Relaxed structures from a DFT study of Ti on Si's site at the Si core of the basal 90° Shockley partial in SiC (P63mc)

They can include metastable forms and reference structures, such as a clean host or a free molecule. Learned potentials proposed many of the starting structures, and made any amorphous part.

The defect in the dipole's cell (C448Si447Ti, charge +1, net moment 1 μB), relaxed in r2SCAN:
896
Lattice="19.5304 -20.1947 -1.4829 17.7455 20.1947 1.5496 0 0 12.3107" pbc="T T T"
C 7.012 -2.978 -0.084
Si 5.334 -2.252 -0.102
C 19.101 -17.969 -0.025
Si 20.901 -17.344 -0.029
C 20.983 -15.45 -0.006
C 15.688 -15.424 -0.002
Si 17.464 -14.8 0
Si 22.776 -14.827 -0.002
C 17.499 -12.907 0.017
C 22.814 -12.92 0.023
Si 15.736 -12.275 0.019
Si 21.042 -12.286 0.022
Si 26.389 -12.316 0.045
C 10.429 -10.415 0.026
C 15.736 -10.397 0.035
C 21.053 -10.389 0.039
C 26.4 -10.396 0.05
Si 13.963 -9.778 0.036
Si 19.273 -9.759 0.041
Si 24.62 -9.749 0.047
C 8.649 -7.95 0.006
Si 10.421 -7.355 0.038
C 31.814 -5.319 0.029
Si 6.935 -4.851 -0.032
Si 28.191 -4.591 0.043
C 33.733 -2.81 0.003
C 28.194 -2.594 0.026
Si 31.968 -2.151 -0.006
C 13.942 -7.9 0.052
C 19.252 -7.862 0.058
C 24.618 -7.828 0.059
C 29.974 -7.825 0.051
Si 15.697 -7.258 0.06
Si 21.023 -7.231 0.062
Si 26.402 -7.182 0.061
C 10.413 -5.507 0.062
C 15.646 -5.374 0.082
C 20.972 -5.337 0.079
C 26.391 -5.252 0.071
Si 12.14 -4.818 0.083
Si 17.393 -4.727 0.085
Si 22.74 -4.693 0.083
C 12.085 -2.933 0.13
C 17.279 -2.834 0.105
C 22.629 -2.796 0.106
Si 15.482 -2.218 0.119
Si 20.796 -2.188 0.104
Si 26.275 -2.099 0.103
C 15.258 -0.333 0.146
C 20.587 -0.303 0.122
Si 18.772 0.325 0.118
Si 24.087 0.407 0.136
Si 10.321 -2.406 0.156
C 26.048 -0.185 0.199
Si 13.428 0.279 0.194
C 9.898 -0.573 0.452
C 8.31 -0.557 1.101
C 4.437 -2.874 1.45
Si 7.891 -2.39 1.442
C 2.93 -0.317 1.417
Si 4.759 0.294 1.368
C 4.937 2.185 1.432
Si 6.778 2.768 1.439
Si 18.248 -17.33 1.518
C 23.656 -15.47 1.533
C 18.328 -15.44 1.535
Si 14.836 -14.773 1.54
Si 20.111 -14.811 1.537
Si 7.767 -7.348 1.538
C 7.78 -5.493 1.522
C 31.021 -2.777 1.548
Si 2.713 -2.212 1.454
Si 34.672 -2.185 1.537
C 29.722 -0.263 1.491
C 34.878 -0.29 1.507
Si 36.684 0.334 1.511
Si 31.456 0.388 1.483
C 31.588 2.274 1.529
Si 33.365 2.886 1.531
C 6.82 4.677 1.494
Si 10.431 10.436 1.543
C 15.8 12.311 1.532
C 21.1 12.285 1.535
Si 17.585 12.933 1.529
Si 22.872 12.89 1.535
Si 12.244 12.971 1.529
C 17.644 14.826 1.509
C 22.909 14.765 1.512
Si 14.101 15.485 1.508
Si 19.436 15.454 1.503
C 19.554 17.351 1.473
Si 17.811 17.997 1.477
C 14.857 -12.893 1.556
C 20.151 -12.912 1.557
C 25.488 -12.945 1.576
Si 13.093 -12.268 1.558
Si 18.383 -12.281 1.559
Si 23.713 -12.295 1.567
C 13.088 -10.404 1.571
C 18.389 -10.393 1.576
C 23.726 -10.388 1.582
Si 11.314 -9.804 1.568
Si 16.614 -9.764 1.578
Si 21.943 -9.754 1.582
Si 27.292 -9.75 1.592
C 11.303 -7.944 1.578
C 16.589 -7.874 1.596
C 21.931 -7.848 1.597
C 27.298 -7.819 1.597
Si 13.054 -7.297 1.593
Si 18.353 -7.242 1.6
Si 23.71 -7.209 1.601
Si 29.083 -7.178 1.59
C 13.02 -5.423 1.618
C 18.297 -5.354 1.619
C 23.673 -5.305 1.615
C 29.099 -5.239 1.582
Si 9.543 -4.916 1.602
Si 14.753 -4.751 1.626
Si 20.055 -4.714 1.621
Si 30.937 -4.674 1.571
Si 25.453 -4.645 1.617
C 19.938 -2.82 1.639
C 25.376 -2.729 1.637
Si 18.126 -2.202 1.644
Si 23.506 -2.16 1.64
Si 29.244 -2.089 1.563
Si 21.442 0.345 1.65
C 10.511 2.086 1.647
C 15.941 2.203 1.643
C 21.259 2.231 1.629
C 26.427 2.409 1.634
Si 12.304 2.77 1.644
Si 17.701 2.839 1.63
Si 22.99 2.885 1.632
Si 28.17 3.03 1.558
C 12.237 4.673 1.602
C 17.616 4.727 1.604
C 22.925 4.763 1.601
C 28.179 4.872 1.558
Si 8.627 5.287 1.56
Si 14.02 5.332 1.599
Si 19.378 5.368 1.599
Si 24.665 5.437 1.592
Si 29.951 5.454 1.553
C 8.636 7.22 1.554
C 13.992 7.24 1.576
C 19.34 7.26 1.579
C 24.645 7.303 1.576
C 29.954 7.32 1.567
Si 12.204 7.864 1.568
Si 17.558 7.882 1.575
Si 22.869 7.899 1.576
Si 28.181 7.925 1.568
C 12.207 9.778 1.55
C 17.551 9.772 1.556
C 22.857 9.768 1.561
Si 15.777 10.408 1.551
Si 21.089 10.4 1.555
Si 26.398 10.383 1.566
C 9.558 -3.086 1.666
C 14.653 -2.859 1.655
Si 12.868 -2.259 1.678
C 17.925 -0.316 1.657
C 23.29 -0.274 1.668
Si 16.107 0.31 1.674
C 12.578 -0.377 1.76
Si 10.705 0.186 1.891
Si 26.647 0.584 1.86
Si 7.492 0.208 2.748
C 5.619 -0.358 2.879
Si 28.901 0.557 2.892
Si 6.935 -4.85 3.046
C 7.012 -2.978 2.994
Si 5.333 -2.252 2.976
C 32.266 -0.265 3.029
Si 2.073 0.322 2.966
C 7.685 2.106 2.968
C 2.24 2.214 2.988
Si 4.056 2.827 2.98
Si 5.93 5.332 3.035
C 14.976 14.841 3.05
C 20.289 14.809 3.047
Si 22.071 15.424 3.042
Si 16.78 15.466 3.045
C 16.895 17.364 3.021
C 19.103 -17.969 3.055
Si 20.902 -17.344 3.05
C 15.69 -15.423 3.075
C 20.983 -15.45 3.072
Si 17.464 -14.799 3.077
Si 22.776 -14.826 3.076
C 17.499 -12.907 3.095
C 22.815 -12.92 3.101
Si 15.737 -12.274 3.098
Si 21.042 -12.286 3.1
Si 26.389 -12.316 3.123
C 10.429 -10.413 3.105
C 15.736 -10.395 3.113
C 21.053 -10.389 3.117
C 26.399 -10.396 3.128
Si 13.963 -9.777 3.114
Si 19.273 -9.759 3.119
Si 24.62 -9.749 3.124
C 8.648 -7.949 3.083
C 13.942 -7.899 3.13
C 19.252 -7.862 3.136
C 24.617 -7.83 3.137
C 29.975 -7.827 3.13
Si 10.421 -7.355 3.116
Si 15.697 -7.258 3.137
Si 21.024 -7.23 3.139
Si 26.4 -7.182 3.138
C 10.413 -5.507 3.14
C 26.386 -5.255 3.148
C 31.817 -5.321 3.114
Si 28.185 -4.589 3.122
C 33.743 -2.814 3.084
C 28.179 -2.614 3.1
Si 31.983 -2.153 3.078
Si 34.054 0.35 3.052
C 34.208 2.24 3.067
C 29.011 2.399 3.075
Si 9.545 2.693 3.138
Si 30.777 2.951 3.073
C 9.528 4.627 3.118
C 14.936 4.711 3.144
C 20.278 4.739 3.141
C 25.546 4.841 3.134
C 30.813 4.819 3.088
Si 11.32 5.296 3.131
Si 16.709 5.355 3.138
Si 22.03 5.387 3.137
Si 27.301 5.476 3.103
C 11.311 7.221 3.109
C 16.672 7.253 3.117
C 21.997 7.27 3.117
C 27.295 7.332 3.106
Si 9.531 7.864 3.094
Si 14.885 7.873 3.112
Si 20.219 7.887 3.114
Si 25.52 7.918 3.113
C 9.538 9.789 3.082
C 14.883 9.773 3.093
C 20.208 9.769 3.097
C 25.511 9.776 3.106
Si 13.106 10.415 3.087
Si 18.438 10.406 3.091
Si 23.738 10.39 3.098
C 13.127 12.329 3.071
C 18.458 12.301 3.071
C 23.74 12.261 3.079
Si 14.921 12.944 3.068
Si 20.235 12.921 3.069
C 15.646 -5.374 3.16
C 20.972 -5.337 3.155
Si 12.14 -4.818 3.161
Si 17.393 -4.727 3.162
Si 22.741 -4.693 3.158
C 12.085 -2.933 3.208
C 17.279 -2.835 3.182
C 22.633 -2.794 3.174
Si 10.321 -2.406 3.233
Si 15.482 -2.218 3.196
Si 20.799 -2.188 3.176
Si 26.249 -2.085 3.192
C 15.257 -0.333 3.222
C 20.599 -0.302 3.184
Si 18.777 0.325 3.187
Si 24.074 0.379 3.242
C 13.246 2.171 3.195
C 18.61 2.216 3.171
C 23.872 2.264 3.175
Si 15.019 2.819 3.177
Si 20.358 2.854 3.165
Si 25.565 2.988 3.176
C 25.894 -0.219 3.337
Si 13.428 0.279 3.271
C 9.898 -0.573 3.53
C 8.31 -0.557 4.178
Si 4.759 0.294 4.447
C 4.437 -2.874 4.528
Si 7.891 -2.39 4.519
Si 2.713 -2.212 4.533
C 2.929 -0.317 4.497
C 29.629 -0.195 4.457
Si 31.428 0.388 4.545
C 4.937 2.185 4.51
Si 6.778 2.768 4.517
C 18.005 19.893 4.533
Si 18.245 -17.331 4.596
C 23.656 -15.47 4.611
C 18.327 -15.44 4.613
Si 14.834 -14.774 4.617
Si 20.11 -14.811 4.615
C 14.857 -12.893 4.634
C 20.151 -12.912 4.635
Si 13.092 -12.269 4.636
Si 18.383 -12.282 4.637
Si 23.712 -12.296 4.645
C 13.088 -10.405 4.649
Si 11.314 -9.804 4.647
Si 7.767 -7.348 4.616
C 7.78 -5.493 4.599
Si 30.929 -4.664 4.648
C 31.002 -2.76 4.623
Si 34.675 -2.186 4.618
Si 29.215 -2.057 4.607
C 34.886 -0.291 4.595
Si 36.688 0.334 4.595
C 31.589 2.276 4.601
Si 33.366 2.885 4.608
Si 28.167 3.032 4.627
C 6.82 4.677 4.572
C 28.178 4.875 4.63
Si 8.627 5.287 4.638
Si 29.95 5.457 4.63
C 8.636 7.22 4.632
C 29.954 7.323 4.644
Si 12.205 7.864 4.646
Si 28.181 7.927 4.647
C 12.208 9.778 4.628
C 17.551 9.772 4.634
C 22.856 9.77 4.639
Si 10.431 10.435 4.621
Si 15.777 10.408 4.629
Si 21.088 10.4 4.633
Si 26.398 10.384 4.644
C 15.8 12.31 4.61
C 21.1 12.286 4.612
Si 17.585 12.933 4.607
Si 22.872 12.89 4.613
Si 12.245 12.97 4.61
C 17.645 14.826 4.587
C 22.909 14.766 4.59
Si 14.105 15.482 4.588
Si 19.436 15.453 4.581
C 19.554 17.351 4.551
Si 17.812 17.996 4.556
C 25.488 -12.945 4.654
C 18.389 -10.393 4.654
C 23.725 -10.389 4.659
Si 16.614 -9.764 4.656
Si 21.942 -9.755 4.66
Si 27.292 -9.75 4.67
C 11.303 -7.944 4.656
C 16.589 -7.874 4.674
C 21.929 -7.85 4.675
C 27.297 -7.819 4.674
Si 13.054 -7.297 4.671
Si 18.352 -7.242 4.677
Si 23.707 -7.212 4.678
Si 29.082 -7.176 4.669
C 13.02 -5.423 4.696
C 18.297 -5.354 4.696
C 23.667 -5.309 4.692
C 29.096 -5.24 4.659
Si 9.543 -4.916 4.68
Si 14.753 -4.751 4.703
Si 20.055 -4.714 4.698
Si 25.447 -4.65 4.695
C 9.558 -3.086 4.744
C 14.654 -2.859 4.733
C 19.938 -2.819 4.712
C 25.357 -2.746 4.718
Si 18.127 -2.201 4.719
Si 23.491 -2.159 4.72
C 17.925 -0.315 4.728
Si 16.108 0.31 4.748
Si 21.422 0.342 4.731
C 10.511 2.086 4.725
C 15.94 2.203 4.72
C 21.249 2.231 4.707
C 26.431 2.394 4.707
Si 12.304 2.77 4.722
Si 17.7 2.839 4.706
Si 22.982 2.883 4.708
C 12.238 4.673 4.679
C 17.615 4.727 4.681
C 22.921 4.764 4.679
Si 14.021 5.332 4.677
Si 19.378 5.368 4.676
Si 24.66 5.441 4.671
C 13.993 7.24 4.654
C 19.34 7.26 4.656
C 24.642 7.306 4.654
Si 17.558 7.881 4.653
Si 22.868 7.9 4.654
Si 12.868 -2.259 4.756
C 12.579 -0.377 4.838
C 23.231 -0.278 4.754
Si 26.637 0.553 4.947
Si 10.706 0.186 4.969
Si 7.493 0.208 5.826
Si 28.827 0.559 5.937
C 5.62 -0.359 5.956
Si 2.072 0.322 6.046
C 7.685 2.106 6.046
C 19.098 -17.969 6.134
Si 20.899 -17.345 6.128
C 20.982 -15.451 6.15
Si 6.935 -4.851 6.123
C 7.012 -2.978 6.072
Si 5.333 -2.252 6.054
C 32.233 -0.263 6.099
Si 34.035 0.351 6.126
C 2.239 2.214 6.067
C 34.204 2.24 6.144
C 29.009 2.402 6.14
Si 4.055 2.827 6.058
Si 30.77 2.948 6.144
Si 5.93 5.332 6.113
C 18.458 12.301 6.149
Si 14.922 12.944 6.147
Si 20.234 12.921 6.147
C 14.977 14.84 6.13
C 20.289 14.809 6.125
Si 22.071 15.424 6.12
Si 16.781 15.466 6.124
C 16.897 17.363 6.101
C 15.687 -15.425 6.152
Si 17.462 -14.801 6.155
Si 22.776 -14.827 6.154
C 17.498 -12.907 6.173
C 22.814 -12.921 6.178
Si 15.736 -12.275 6.176
Si 21.041 -12.287 6.178
Si 26.389 -12.316 6.2
C 10.429 -10.416 6.183
C 15.736 -10.396 6.192
C 21.052 -10.39 6.195
C 26.399 -10.396 6.205
Si 13.963 -9.778 6.192
Si 19.272 -9.76 6.197
Si 24.619 -9.75 6.202
C 8.649 -7.95 6.161
C 13.942 -7.9 6.208
C 19.251 -7.863 6.213
C 24.616 -7.831 6.214
C 29.974 -7.826 6.208
Si 10.421 -7.355 6.194
Si 15.697 -7.258 6.215
Si 21.022 -7.232 6.217
Si 26.399 -7.183 6.215
C 10.413 -5.507 6.217
C 15.646 -5.374 6.238
C 20.968 -5.338 6.233
C 26.384 -5.259 6.225
C 31.813 -5.317 6.19
Si 12.14 -4.818 6.239
Si 17.393 -4.727 6.239
Si 22.736 -4.696 6.235
Si 28.179 -4.581 6.194
C 33.735 -2.811 6.16
C 28.166 -2.603 6.166
Si 31.969 -2.151 6.153
C 18.603 2.216 6.248
C 23.862 2.262 6.249
Si 9.545 2.693 6.216
Si 20.351 2.856 6.241
Si 25.561 2.979 6.237
C 9.528 4.627 6.195
C 14.937 4.711 6.222
C 20.275 4.74 6.218
C 25.543 4.837 6.208
C 30.812 4.819 6.163
Si 11.321 5.296 6.209
Si 16.709 5.355 6.216
Si 22.026 5.388 6.213
Si 27.299 5.473 6.177
C 11.311 7.22 6.187
C 16.672 7.253 6.194
C 21.996 7.271 6.195
C 27.294 7.33 6.184
Si 9.531 7.864 6.172
Si 14.885 7.873 6.19
Si 20.218 7.887 6.192
Si 25.519 7.919 6.19
C 9.538 9.788 6.16
C 14.883 9.773 6.171
C 20.207 9.77 6.174
C 25.511 9.777 6.184
Si 13.106 10.415 6.165
Si 18.438 10.406 6.169
Si 23.737 10.39 6.175
C 13.128 12.328 6.151
C 23.74 12.261 6.157
C 12.085 -2.933 6.285
C 17.281 -2.833 6.259
C 22.62 -2.8 6.252
Si 10.321 -2.407 6.311
Si 15.483 -2.218 6.273
Si 20.79 -2.187 6.254
Si 26.222 -2.083 6.264
C 15.26 -0.333 6.299
C 20.57 -0.303 6.261
Si 13.429 0.28 6.349
Si 18.765 0.325 6.265
Si 24.03 0.372 6.312
C 13.247 2.171 6.273
Si 15.02 2.819 6.255
C 25.819 -0.228 6.404
C 9.898 -0.573 6.607
C 8.31 -0.557 7.256
C 29.598 -0.191 7.506
Si 4.76 0.294 7.524
C 4.437 -2.874 7.605
Si 7.891 -2.39 7.597
Si 2.714 -2.212 7.611
C 2.931 -0.317 7.574
Si 31.393 0.389 7.619
C 4.938 2.185 7.588
Si 6.778 2.768 7.595
C 6.82 4.677 7.65
C 19.554 17.351 7.63
Si 17.811 17.997 7.635
C 18.004 19.893 7.616
Si 18.239 -17.332 7.675
C 23.656 -15.471 7.689
C 18.324 -15.441 7.691
Si 14.831 -14.777 7.694
Si 20.109 -14.812 7.692
C 14.855 -12.896 7.711
C 20.15 -12.913 7.713
C 25.488 -12.945 7.732
Si 13.091 -12.273 7.714
Si 18.382 -12.282 7.715
Si 23.712 -12.296 7.723
C 13.088 -10.407 7.727
C 18.388 -10.393 7.732
C 23.725 -10.389 7.737
Si 11.314 -9.805 7.724
Si 16.614 -9.764 7.734
Si 21.942 -9.756 7.737
Si 27.292 -9.749 7.747
C 11.303 -7.945 7.733
Si 7.768 -7.348 7.694
Si 13.055 -7.297 7.749
Si 29.08 -7.174 7.745
C 7.78 -5.493 7.677
C 29.091 -5.236 7.734
Si 30.923 -4.66 7.725
C 30.991 -2.757 7.7
Si 34.665 -2.184 7.695
Si 29.202 -2.05 7.669
C 34.864 -0.289 7.674
Si 36.677 0.335 7.673
C 31.581 2.275 7.675
Si 33.358 2.883 7.684
Si 28.164 3.025 7.691
C 28.176 4.869 7.706
Si 8.627 5.287 7.716
Si 24.659 5.441 7.743
Si 29.948 5.453 7.706
C 8.636 7.22 7.71
C 13.993 7.24 7.732
C 19.34 7.26 7.734
C 24.642 7.306 7.732
C 29.953 7.32 7.721
Si 12.205 7.864 7.724
Si 17.558 7.881 7.731
Si 22.868 7.9 7.731
Si 28.18 7.923 7.725
C 12.207 9.778 7.706
C 17.551 9.772 7.712
C 22.856 9.769 7.717
Si 10.431 10.436 7.699
Si 15.777 10.408 7.707
Si 21.088 10.4 7.71
Si 26.398 10.383 7.722
C 15.8 12.311 7.689
C 21.1 12.286 7.69
Si 17.585 12.933 7.685
Si 22.872 12.89 7.691
Si 12.243 12.973 7.687
C 17.645 14.826 7.666
C 22.909 14.765 7.668
Si 14.101 15.485 7.665
Si 19.436 15.454 7.659
C 16.589 -7.874 7.751
C 21.927 -7.851 7.753
C 27.296 -7.819 7.752
Si 18.352 -7.242 7.755
Si 23.705 -7.213 7.756
C 13.021 -5.423 7.774
C 18.297 -5.353 7.775
C 23.663 -5.312 7.771
Si 9.543 -4.916 7.757
Si 14.753 -4.751 7.781
Si 20.055 -4.713 7.777
Si 25.441 -4.656 7.769
C 9.559 -3.086 7.821
C 14.654 -2.858 7.811
C 19.939 -2.818 7.795
C 25.34 -2.759 7.79
Si 12.869 -2.259 7.833
Si 18.127 -2.2 7.8
Si 23.475 -2.161 7.795
C 17.925 -0.314 7.812
C 23.176 -0.283 7.82
Si 16.108 0.31 7.83
Si 21.393 0.341 7.804
C 10.511 2.086 7.803
C 15.939 2.203 7.799
C 21.241 2.232 7.783
C 26.423 2.39 7.771
Si 12.305 2.769 7.8
Si 17.699 2.839 7.786
Si 22.973 2.886 7.776
C 12.238 4.673 7.757
C 17.615 4.727 7.76
C 22.918 4.766 7.755
Si 14.021 5.332 7.755
Si 19.377 5.368 7.754
C 12.58 -0.377 7.915
Si 10.706 0.187 8.046
Si 26.592 0.541 7.967
Si 7.493 0.208 8.903
C 5.62 -0.359 9.034
Si 28.782 0.539 9.007
C 7.012 -2.978 9.149
Si 5.334 -2.252 9.132
Si 2.072 0.322 9.122
C 7.686 2.106 9.124
C 2.239 2.214 9.144
Si 4.055 2.827 9.135
C 19.099 -17.969 9.209
Si 20.9 -17.345 9.205
C 20.982 -15.451 9.227
C 15.683 -15.425 9.231
Si 17.46 -14.801 9.233
Si 22.776 -14.827 9.232
C 8.649 -7.951 9.239
Si 6.936 -4.851 9.201
C 33.725 -2.806 9.238
C 28.151 -2.603 9.238
Si 31.956 -2.145 9.23
C 32.189 -0.255 9.19
Si 34.013 0.352 9.21
C 34.193 2.24 9.224
C 29.001 2.383 9.207
Si 30.76 2.942 9.216
C 30.807 4.812 9.24
Si 5.93 5.332 9.19
Si 9.531 7.864 9.249
C 9.537 9.789 9.238
C 14.883 9.773 9.249
Si 13.106 10.416 9.243
Si 18.438 10.406 9.247
C 13.127 12.33 9.228
C 18.458 12.301 9.227
C 23.74 12.26 9.235
Si 14.921 12.945 9.224
Si 20.235 12.921 9.225
C 14.975 14.843 9.208
C 20.29 14.809 9.203
Si 22.071 15.424 9.198
Si 16.779 15.467 9.201
C 16.891 17.366 9.179
C 17.497 -12.908 9.251
C 22.814 -12.921 9.256
Si 15.735 -12.277 9.253
Si 21.041 -12.287 9.255
Si 26.389 -12.316 9.278
C 10.429 -10.416 9.26
C 15.736 -10.397 9.269
C 21.052 -10.39 9.273
C 26.399 -10.396 9.283
Si 13.963 -9.778 9.269
Si 19.272 -9.76 9.274
Si 24.619 -9.75 9.28
C 13.942 -7.9 9.285
C 19.251 -7.862 9.291
C 24.615 -7.831 9.292
C 29.973 -7.824 9.285
Si 10.421 -7.355 9.271
Si 15.697 -7.258 9.293
Si 21.023 -7.231 9.294
Si 26.398 -7.182 9.293
C 10.413 -5.507 9.295
C 15.646 -5.374 9.315
C 20.97 -5.337 9.312
C 26.38 -5.257 9.303
C 31.81 -5.314 9.266
Si 12.14 -4.818 9.316
Si 17.393 -4.727 9.318
Si 22.738 -4.694 9.316
Si 28.174 -4.583 9.268
C 17.281 -2.833 9.338
C 22.626 -2.796 9.34
Si 20.793 -2.186 9.338
Si 26.207 -2.099 9.322
C 18.605 2.216 9.329
C 23.855 2.264 9.318
Si 9.545 2.693 9.294
Si 15.02 2.819 9.334
Si 20.353 2.855 9.321
Si 25.553 2.988 9.29
C 9.528 4.627 9.273
C 14.936 4.711 9.3
C 20.276 4.74 9.298
C 25.542 4.838 9.283
Si 11.321 5.296 9.286
Si 16.709 5.355 9.294
Si 22.027 5.388 9.291
Si 27.303 5.461 9.256
C 11.311 7.22 9.264
C 16.672 7.253 9.272
C 21.996 7.271 9.273
C 27.296 7.321 9.264
Si 14.885 7.873 9.268
Si 20.219 7.887 9.27
Si 25.521 7.915 9.268
C 20.208 9.769 9.252
C 25.512 9.773 9.261
Si 23.738 10.389 9.253
C 12.085 -2.933 9.363
Si 10.321 -2.407 9.389
Si 15.483 -2.218 9.352
C 15.259 -0.333 9.379
C 20.579 -0.301 9.355
C 25.725 -0.255 9.392
Si 13.429 0.279 9.427
Si 18.768 0.325 9.351
Si 23.973 0.372 9.355
C 13.247 2.171 9.351
C 9.899 -0.573 9.685
C 8.31 -0.557 10.333
C 29.517 -0.198 10.587
Si 4.759 0.294 10.601
C 4.437 -2.874 10.683
Si 7.891 -2.39 10.675
Si 2.713 -2.212 10.688
Si 29.193 -2.062 10.74
C 2.93 -0.317 10.65
C 34.871 -0.29 10.741
Si 36.68 0.334 10.745
Si 31.353 0.405 10.726
C 4.938 2.185 10.665
Si 6.778 2.768 10.672
C 6.82 4.677 10.727
C 17.644 14.826 10.743
C 22.909 14.765 10.745
Si 14.098 15.488 10.742
Si 19.436 15.454 10.737
C 19.553 17.351 10.707
Si 17.81 17.997 10.711
C 18.003 19.893 10.689
Si 18.243 -17.332 10.75
C 23.656 -15.47 10.766
C 18.326 -15.441 10.768
Si 14.83 -14.78 10.773
Si 20.11 -14.812 10.77
C 14.854 -12.897 10.789
C 20.15 -12.912 10.79
C 25.488 -12.945 10.809
Si 13.091 -12.272 10.79
Si 18.383 -12.282 10.792
Si 23.712 -12.296 10.8
C 13.088 -10.407 10.804
C 18.389 -10.393 10.809
C 23.726 -10.388 10.815
Si 11.314 -9.805 10.801
Si 16.614 -9.764 10.811
Si 21.943 -9.755 10.815
Si 27.292 -9.75 10.825
C 11.303 -7.944 10.811
C 16.589 -7.874 10.829
C 21.93 -7.849 10.831
C 27.297 -7.818 10.83
Si 7.768 -7.348 10.771
Si 13.054 -7.297 10.826
Si 18.352 -7.242 10.833
Si 23.708 -7.211 10.834
Si 29.08 -7.175 10.822
C 7.78 -5.493 10.754
C 29.092 -5.234 10.811
Si 9.543 -4.916 10.835
Si 30.924 -4.659 10.801
C 30.987 -2.751 10.778
Si 34.667 -2.184 10.769
Si 26.465 0.552 10.837
C 31.566 2.28 10.759
C 26.417 2.389 10.832
Si 33.351 2.884 10.764
Si 28.176 2.982 10.769
C 12.238 4.673 10.835
C 17.616 4.727 10.838
C 22.922 4.765 10.834
C 28.178 4.841 10.789
Si 8.627 5.287 10.793
Si 14.021 5.332 10.833
Si 19.378 5.368 10.833
Si 24.663 5.438 10.823
Si 29.947 5.442 10.786
C 8.636 7.22 10.787
C 13.992 7.24 10.809
C 19.34 7.26 10.812
C 24.644 7.303 10.81
C 29.952 7.312 10.8
Si 12.204 7.864 10.801
Si 17.558 7.881 10.808
Si 22.869 7.899 10.809
Si 28.181 7.922 10.801
C 12.207 9.778 10.783
C 17.551 9.772 10.789
C 22.857 9.768 10.794
Si 10.43 10.437 10.776
Si 15.777 10.408 10.784
Si 21.089 10.4 10.788
Si 26.398 10.382 10.799
C 15.8 12.311 10.765
C 21.1 12.285 10.768
Si 17.585 12.933 10.762
Si 22.872 12.889 10.769
Si 12.243 12.974 10.764
C 13.02 -5.423 10.851
C 18.297 -5.354 10.852
C 23.669 -5.307 10.85
Si 14.753 -4.751 10.859
Si 20.055 -4.714 10.855
Si 25.449 -4.649 10.852
C 9.559 -3.086 10.899
C 14.653 -2.859 10.889
C 19.938 -2.819 10.875
C 25.364 -2.738 10.884
Si 12.868 -2.259 10.911
Si 18.126 -2.201 10.879
Si 23.49 -2.158 10.883
C 17.925 -0.315 10.893
C 23.234 -0.274 10.928
Si 16.107 0.31 10.909
Si 21.417 0.343 10.9
C 10.511 2.086 10.881
C 15.94 2.203 10.877
C 21.251 2.232 10.865
Si 12.304 2.77 10.878
Si 17.7 2.839 10.865
Si 22.982 2.888 10.854
C 12.579 -0.377 10.993
Si 10.706 0.186 11.124
Si 7.493 0.208 11.981
C 5.62 -0.359 12.111
C 32.225 -0.262 12.246
Si 2.072 0.322 12.198
C 7.685 2.106 12.201
C 2.239 2.214 12.221
Si 4.055 2.827 12.213
Ti 28.582 0.389 12.288
Si 34.033 0.351 12.274
C 34.199 2.24 12.298
C 28.99 2.364 12.324
Si 30.755 2.93 12.309
C 30.806 4.806 12.324
Si 5.93 5.332 12.268
Si 27.307 5.466 12.332
C 11.311 7.221 12.342
C 27.297 7.324 12.338
Si 9.531 7.864 12.327
Si 14.885 7.873 12.345
Si 20.219 7.887 12.348
Si 25.522 7.916 12.345
C 9.537 9.789 12.315
C 14.883 9.773 12.326
C 20.208 9.769 12.33
C 25.512 9.774 12.339
Si 13.106 10.416 12.32
Si 18.438 10.406 12.325
Si 23.739 10.389 12.331
C 13.127 12.329 12.304
C 18.458 12.301 12.304
C 23.74 12.26 12.313
Si 14.921 12.945 12.301
Si 20.235 12.92 12.302
C 14.975 14.843 12.283
C 20.29 14.809 12.28
Si 22.071 15.424 12.275
Si 16.779 15.467 12.278
C 16.892 17.365 12.255
C 13.247 2.171 12.429
C 18.609 2.216 12.407
C 23.877 2.273 12.4
Si 9.545 2.693 12.371
Si 15.019 2.819 12.411
Si 20.357 2.856 12.4
Si 25.573 2.982 12.394
C 9.528 4.627 12.35
C 14.936 4.711 12.377
C 20.278 4.74 12.376
C 25.551 4.833 12.361
Si 11.32 5.296 12.364
Si 16.709 5.355 12.372
Si 22.029 5.387 12.37
C 16.672 7.253 12.35
C 21.997 7.27 12.351
C 18.004 19.893 13.764
